Relaxed crystal structures

Cu3NbO4 (I23), relaxed in r2SCAN:
{"group": "I23", "cell": {"a": 9.468}, "sites": [["Nb", "8c", 0.1223, 0.1223, 0.1223], ["O", "8c", 0.903, 0.903, 0.903], ["O", "24f", 0.0833, 0.3215, 0.1368], ["Cu", "24f", 0.2237, 0.4553, 0.1341]]}

Cu3NbO4 (C2/c), relaxed in r2SCAN:
{"group": "C2/c", "cell": {"a": 3.882, "b": 27.51, "c": 3.898, "beta": 89.41}, "sites": [["Nb", "4e", 0, 0.0485, 0.25], ["O", "4e", 0, 0.9688, 0.25], ["O", "4e", 0, 0.5476, 0.25], ["O", "4e", 0, 0.118, 0.25], ["O", "4e", 0, 0.2948, 0.25], ["Cu", "8f", 0.2427, 0.1641, 0.4833], ["Cu", "4c", 0.25, 0.25, 0]]}

Cu3NbO4 (C2/c), relaxed in r2SCAN:
{"group": "C2/c", "cell": {"a": 3.881, "b": 137.898, "c": 3.897, "beta": 89.88}, "sites": [["Nb", "4e", 0, 0.0097, 0.25], ["Nb", "4e", 0, 0.0373, 0.25], ["Nb", "4e", 0, 0.9433, 0.25], ["Nb", "4e", 0, 0.9157, 0.25], ["Nb", "4e", 0, 0.1037, 0.25], ["O", "4e", 0, 0.9938, 0.25], ["O", "4e", 0, 0.0532, 0.25], ["O", "4e", 0, 0.9593, 0.25], ["O", "4e", 0, 0.8998, 0.25], ["O", "4e", 0, 0.0877, 0.25], ["O", "4e", 0, 0.5093, 0.25], ["O", "4e", 0, 0.5377, 0.25], ["O", "4e", 0, 0.4437, 0.25], ["O", "4e", 0, 0.4153, 0.25], ["O", "4e", 0, 0.6035, 0.25], ["O", "4e", 0, 0.0235, 0.25], ["O", "4e", 0, 0.9295, 0.25], ["O", "4e", 0, 0.1175, 0.25], ["O", "4e", 0, 0.365, 0.25], ["O", "4e", 0, 0.1528, 0.25], ["O", "4e", 0, 0.3296, 0.25], ["O", "4e", 0, 0.1881, 0.25], ["O", "4e", 0, 0.2942, 0.25], ["O", "4e", 0, 0.2235, 0.25], ["O", "4e", 0, 0.2589, 0.25], ["Cu", "8f", 0.2431, 0.1267, 0.4833], ["Cu", "8f", 0.2494, 0.1439, 0.0001], ["Cu", "8f", 0.2499, 0.1616, 0.4999], ["Cu", "8f", 0.25, 0.1793, 0], ["Cu", "8f", 0.25, 0.197, 0.5], ["Cu", "8f", 0.25, 0.2146, 0], ["Cu", "8f", 0.25, 0.2323, 0.5], ["Cu", "4c", 0.25, 0.25, 0]]}

Cu3NbO4 (P2/c), relaxed in r2SCAN:
{"group": "P2/c", "cell": {"a": 6.193, "b": 7.017, "c": 4.974, "beta": 109.32}, "sites": [["Nb", "2e", 0, 0.1544, 0.25], ["Cu", "2e", 0, 0.6122, 0.25], ["O", "4g", 0.1887, 0.0724, 0.6292], ["O", "4g", 0.1873, 0.6571, 0.6479], ["Cu", "2f", 0.5, 0.0728, 0.75], ["Cu", "2f", 0.5, 0.6573, 0.75]]}

Cu3NbO4 (P-1), relaxed in r2SCAN:
{"group": "P-1", "cell": {"a": 4.015, "b": 3.884, "c": 13.643, "alpha": 89.26, "beta": 81.73, "gamma": 89.36}, "sites": [["Cu", "1a", 0, 0, 0], ["Cu", "1e", 0.5, 0.5, 0], ["Cu", "2i", 0.0753, 0.4767, 0.8308], ["Cu", "2i", 0.404, 0.9894, 0.1715], ["Nb", "2i", -0.0256, 0.7539, 0.4035], ["O", "2i", 0.0229, 0.2523, 0.4374], ["O", "2i", 0.1044, 0.7657, 0.263], ["O", "2i", 0.291, 0.7505, 0.9105], ["O", "2i", 0.4691, 0.2467, 0.5959]]}

Cu3NbO4 (P1), relaxed in r2SCAN:
{"group": "P1", "cell": {"a": 4.017, "b": 6.219, "c": 9.048, "alpha": 72.88, "beta": 78.73, "gamma": 89.74}, "sites": [["Nb", "1a", 0.9545, 0.952, 0.191], ["Nb", "1a", -0.0068, 0.095, 0.8202], ["O", "1a", 0.4064, 0.9753, 0.2008], ["O", "1a", 0.5433, 0.0874, 0.8302], ["O", "1a", 0.8107, 0.1997, 0.3193], ["O", "1a", 0.1418, 0.8912, 0.6953], ["O", "1a", 0.8315, 0.7122, 0.3886], ["O", "1a", 0.0913, 0.3708, 0.6443], ["O", "1a", -0.0194, 0.2339, 0.0016], ["O", "1a", -0.0308, 0.8057, 0.0314], ["Cu", "1a", -0.025, 0.3052, 0.4664], ["Cu", "1a", -0.0433, 0.7771, 0.5624], ["Cu", "1a", 0.4803, 0.0397, 0.5136], ["Cu", "1a", 0.4618, 0.538, 0.514], ["Cu", "1a", -0.0198, 0.5163, 1.0231], ["Cu", "1a", 0.3968, 0.3039, 0.2323]]}

Cu3NbO4 (P63), relaxed in r2SCAN:
{"group": "P6_3", "cell": {"a": 8.543, "c": 3.919}, "sites": [["Nb", "2b", "1/3", "2/3", 0.06], ["O", "2b", "1/3", "2/3", 0.5392], ["O", "6c", 0.1965, 0.4069, 0.0346], ["Cu", "6c", -0.0071, 0.2809, 0.2828]]}

Cu3NbO4 (P-1), relaxed in r2SCAN:
{"group": "P-1", "cell": {"a": 4.01, "b": 3.878, "c": 27.055, "alpha": 90.58, "beta": 89.78, "gamma": 89.54}, "sites": [["Cu", "1a", 0, 0, 0], ["Cu", "1e", 0.5, 0.5, 0], ["O", "2i", 0.2685, 0.2302, 0.0432], ["Nb", "2i", 0.3271, 0.243, 0.1134], ["O", "2i", 0.7711, 0.2442, 0.1138], ["O", "2i", 0.2617, 0.7445, 0.1305], ["O", "2i", 0.245, 0.2483, 0.193], ["Nb", "2i", 0.1799, 0.7499, 0.21], ["O", "2i", 0.736, 0.7489, 0.2097], ["O", "2i", 0.2386, 0.7609, 0.2801], ["Cu", "2i", 0.4922, 0.9843, 0.326], ["Cu", "2i", 0.0116, 0.5185, 0.3271], ["O", "2i", 0.7557, 0.2445, 0.3671], ["Cu", "2i", 0.0034, -0.0045, 0.4115], ["Cu", "2i", 0.5016, 0.4959, 0.4114], ["O", "2i", 0.2505, 0.7476, 0.4561], ["Cu", "1f", 0.5, 0, 0.5], ["Cu", "1g", 0, 0.5, 0.5]]}
